Relaxed structures: P63/mmc C(0001) on F-43m InSb(110)

17 cells of C(0001) on 3 of InSb(110), with [5-4-10] along [001]; the film is strained by +2.7% and −0.9% in the plane and +0.3% along its normal. The learned potential PET-MAD placed the film on the substrate, for up to three pairs of terminations. DFT then relaxed up to 6 Å on each side of the interface, with the rest of the substrate held and the rest of the film rigid, and the same atoms of each slab alone.

The interface (C136In30Sb30), relaxed in r2SCAN+rVV10:
196
Lattice="0 6.5275 0 -13.847 0 0 0 0 50.4" pbc="T T F"
Sb -9.231 5.098 7.417
Sb -4.616 5.098 7.417
Sb 0 5.098 7.417
In -11.542 3.734 8.235
In -6.926 3.734 8.235
In -2.311 3.734 8.235
In -13.841 6.472 9.918
In -9.225 6.472 9.918
In -4.609 6.472 9.918
Sb -11.533 1.583 10.013
Sb -6.917 1.583 10.013
Sb -2.302 1.583 10.013
In -11.539 3.264 12.287
In -6.923 3.264 12.287
In -2.308 3.264 12.287
Sb -9.231 4.896 12.287
Sb -4.616 4.896 12.287
Sb 0 4.896 12.287
In -9.231 0 14.595
In -4.616 0 14.595
In 0 0 14.595
Sb -11.539 1.632 14.595
Sb -6.923 1.632 14.595
Sb -2.308 1.632 14.595
In -11.539 3.264 16.902
In -6.923 3.264 16.902
In -2.308 3.264 16.902
Sb -9.231 4.896 16.902
Sb -4.616 4.896 16.902
Sb 0 4.896 16.902
In -9.231 0 19.21
In -4.616 0 19.21
In 0 0 19.21
Sb -11.539 1.632 19.21
Sb -6.923 1.632 19.21
Sb -2.308 1.632 19.21
In -11.539 3.264 21.518
In -6.923 3.264 21.518
In -2.308 3.264 21.518
Sb -9.231 4.896 21.518
Sb -4.616 4.896 21.518
Sb 0 4.896 21.518
In -9.231 0 23.826
In -4.616 0 23.826
In 0 0 23.826
Sb -11.539 1.632 23.826
Sb -6.923 1.632 23.826
Sb -2.308 1.632 23.826
Sb -4.608 4.848 26.109
Sb -13.839 4.85 26.112
Sb -9.226 4.853 26.113
In -11.532 3.198 26.203
In -6.919 3.202 26.198
In -2.299 3.197 26.206
In -13.829 0.46 27.923
In -9.219 0.465 27.922
In -4.601 0.458 27.917
Sb -11.525 1.865 28.71
Sb -6.908 1.86 28.698
Sb -2.294 1.852 28.707
C -8.362 0.082 32.219
C -2.123 0.336 32.228
C -5.917 0.465 32.228
C -13.527 0.722 32.229
C -3.474 0.85 32.228
C -11.082 1.104 32.234
C -1.032 1.232 32.234
C -8.64 1.49 32.232
C -12.434 1.617 32.238
C -6.195 1.873 32.24
C -9.991 2.001 32.235
C -3.751 2.258 32.235
C -7.547 2.385 32.239
C -1.309 2.639 32.234
C -5.103 2.768 32.23
C -12.715 3.024 32.231
C -2.659 3.154 32.234
C -10.27 3.408 32.225
C -0.219 3.535 32.225
C -7.826 3.792 32.227
C -11.622 3.919 32.222
C -5.382 4.175 32.219
C -9.177 4.304 32.219
C -2.938 4.56 32.219
C -6.734 4.688 32.218
C -0.495 4.943 32.213
C -4.29 5.072 32.215
C -11.898 5.327 32.215
C -1.847 5.456 32.218
C -9.454 5.712 32.212
C -13.25 5.841 32.211
C -7.01 6.097 32.22
C -10.806 6.224 32.22
C -4.565 6.481 32.221
C -12.18 0.103 35.581
C -2.127 0.232 35.58
C -9.736 0.487 35.58
C -13.531 0.616 35.579
C -7.293 0.87 35.58
C -11.088 1 35.58
C -4.849 1.255 35.581
C -8.644 1.384 35.581
C -2.405 1.639 35.58
C -6.201 1.768 35.581
C -13.809 2.023 35.58
C -3.756 2.151 35.581
C -11.365 2.407 35.58
C -1.314 2.537 35.58
C -8.92 2.792 35.58
C -12.716 2.92 35.58
C -6.477 3.175 35.581
C -10.272 3.303 35.58
C -4.033 3.558 35.58
C -7.828 3.688 35.58
C -1.589 3.944 35.58
C -5.385 4.071 35.581
C -12.993 4.327 35.58
C -2.941 4.455 35.581
C -10.549 4.71 35.58
C -0.497 4.84 35.579
C -8.105 5.095 35.58
C -11.901 5.224 35.579
C -5.661 5.479 35.579
C -9.457 5.608 35.579
C -3.219 5.862 35.58
C -7.013 5.992 35.58
C -0.776 6.247 35.58
C -4.57 6.376 35.58
C -8.316 0.069 38.924
C -2.076 0.323 38.925
C -5.873 0.453 38.924
C -13.48 0.707 38.925
C -3.429 0.837 38.924
C -11.036 1.091 38.925
C -0.986 1.221 38.924
C -8.593 1.475 38.925
C -12.389 1.605 38.924
C -6.149 1.859 38.925
C -9.946 1.989 38.924
C -3.705 2.243 38.925
C -7.502 2.373 38.924
C -1.262 2.627 38.925
C -5.058 2.757 38.924
C -12.665 3.011 38.925
C -2.615 3.141 38.924
C -10.222 3.395 38.925
C -0.171 3.525 38.924
C -7.778 3.779 38.925
C -11.575 3.909 38.924
C -5.335 4.163 38.925
C -9.131 4.293 38.924
C -2.891 4.546 38.925
C -6.688 4.677 38.924
C -0.447 4.931 38.925
C -4.244 5.061 38.924
C -11.851 5.314 38.925
C -1.8 5.444 38.924
C -9.407 5.698 38.925
C -13.204 5.828 38.924
C -6.963 6.082 38.925
C -10.76 6.212 38.924
C -4.52 6.466 38.925
C -12.197 0.173 42.441
C -2.146 0.302 42.441
C -9.754 0.557 42.441
C -13.55 0.686 42.441
C -7.31 0.941 42.441
C -11.106 1.07 42.441
C -4.866 1.325 42.441
C -8.663 1.454 42.441
C -2.423 1.709 42.441
C -6.219 1.838 42.441
C -13.826 2.093 42.441
C -3.776 2.222 42.441
C -11.383 2.477 42.441
C -1.332 2.606 42.441
C -8.939 2.861 42.441
C -12.735 2.99 42.441
C -6.495 3.244 42.441
C -10.292 3.374 42.441
C -4.052 3.628 42.441
C -7.848 3.758 42.441
C -1.608 4.013 42.441
C -5.404 4.142 42.441
C -13.012 4.396 42.441
C -2.961 4.526 42.441
C -10.568 4.78 42.441
C -0.517 4.91 42.441
C -8.124 5.164 42.441
C -11.921 5.294 42.441
C -5.681 5.548 42.441
C -9.477 5.678 42.441
C -3.237 5.932 42.441
C -7.034 6.062 42.441
C -0.794 6.316 42.441
C -4.59 6.446 42.441

The strained slab of P63/mmc C(0001) alone (C136), relaxed in r2SCAN+rVV10:
136
Lattice="0 6.5275 0 -13.847 0 0 0 0 24" pbc="T T F"
C -8.323 0.049 6.94
C -2.088 0.303 6.939
C -5.88 0.434 6.94
C -13.488 0.689 6.94
C -3.437 0.819 6.94
C -11.046 1.073 6.94
C -0.995 1.198 6.94
C -8.604 1.456 6.939
C -12.396 1.586 6.941
C -6.159 1.843 6.94
C -9.955 1.968 6.94
C -3.716 2.224 6.939
C -7.513 2.353 6.941
C -1.272 2.608 6.939
C -5.065 2.737 6.94
C -12.675 2.993 6.94
C -2.625 3.12 6.94
C -10.231 3.375 6.939
C -0.18 3.505 6.94
C -7.788 3.762 6.939
C -11.582 3.889 6.941
C -5.344 4.144 6.94
C -9.141 4.274 6.941
C -2.901 4.529 6.939
C -6.694 4.657 6.94
C -0.457 4.914 6.939
C -4.253 5.041 6.94
C -11.855 5.298 6.94
C -1.808 5.424 6.94
C -9.415 5.681 6.94
C -13.209 5.808 6.94
C -6.972 6.065 6.939
C -10.765 6.195 6.94
C -4.527 6.45 6.939
C -12.17 0.092 10.333
C -2.114 0.22 10.331
C -9.726 0.476 10.332
C -13.519 0.605 10.331
C -7.281 0.863 10.332
C -11.077 0.987 10.331
C -4.837 1.241 10.331
C -8.635 1.37 10.332
C -2.397 1.627 10.332
C -6.186 1.759 10.331
C -13.796 2.011 10.331
C -3.749 2.14 10.331
C -11.351 2.396 10.332
C -1.303 2.523 10.331
C -8.909 2.778 10.332
C -12.704 2.911 10.331
C -6.467 3.165 10.332
C -10.26 3.294 10.331
C -4.022 3.548 10.332
C -7.818 3.678 10.331
C -1.579 3.931 10.331
C -5.375 4.061 10.331
C -12.981 4.318 10.332
C -2.93 4.447 10.331
C -10.541 4.702 10.332
C -0.486 4.829 10.331
C -8.093 5.084 10.331
C -11.892 5.214 10.331
C -5.654 5.468 10.332
C -9.445 5.597 10.33
C -3.209 5.854 10.331
C -7.005 5.982 10.331
C -0.763 6.236 10.332
C -4.561 6.363 10.331
C -8.299 0.026 13.73
C -2.058 0.28 13.73
C -5.855 0.41 13.73
C -13.462 0.663 13.73
C -3.411 0.794 13.73
C -11.018 1.048 13.73
C -0.968 1.177 13.73
C -8.575 1.431 13.73
C -12.371 1.562 13.73
C -6.131 1.815 13.73
C -9.928 1.946 13.73
C -3.687 2.199 13.73
C -7.484 2.329 13.73
C -1.244 2.583 13.73
C -5.04 2.713 13.73
C -12.647 2.967 13.73
C -2.597 3.097 13.73
C -10.204 3.351 13.73
C -0.153 3.481 13.73
C -7.76 3.735 13.73
C -11.557 3.865 13.73
C -5.316 4.119 13.73
C -9.113 4.249 13.73
C -2.873 4.503 13.73
C -6.67 4.633 13.73
C -0.429 4.887 13.73
C -4.226 5.017 13.73
C -11.833 5.271 13.73
C -1.782 5.401 13.73
C -9.389 5.655 13.73
C -13.186 5.785 13.73
C -6.946 6.039 13.73
C -10.742 6.169 13.73
C -4.502 6.423 13.73
C -12.179 0.129 17.247
C -2.128 0.259 17.247
C -9.736 0.513 17.247
C -13.532 0.643 17.247
C -7.292 0.897 17.247
C -11.088 1.027 17.247
C -4.848 1.281 17.247
C -8.645 1.411 17.247
C -2.405 1.665 17.247
C -6.201 1.795 17.247
C -13.808 2.049 17.247
C -3.757 2.179 17.247
C -11.365 2.433 17.247
C -1.314 2.563 17.247
C -8.921 2.817 17.247
C -12.717 2.947 17.247
C -6.478 3.201 17.247
C -10.274 3.331 17.247
C -4.034 3.585 17.247
C -7.83 3.715 17.247
C -1.59 3.969 17.247
C -5.386 4.099 17.247
C -12.994 4.353 17.247
C -2.943 4.483 17.247
C -10.55 4.737 17.247
C -0.499 4.867 17.247
C -8.107 5.121 17.247
C -11.903 5.251 17.247
C -5.663 5.505 17.247
C -9.459 5.635 17.247
C -3.219 5.889 17.247
C -7.016 6.019 17.247
C -0.776 6.273 17.247
C -4.572 6.403 17.247
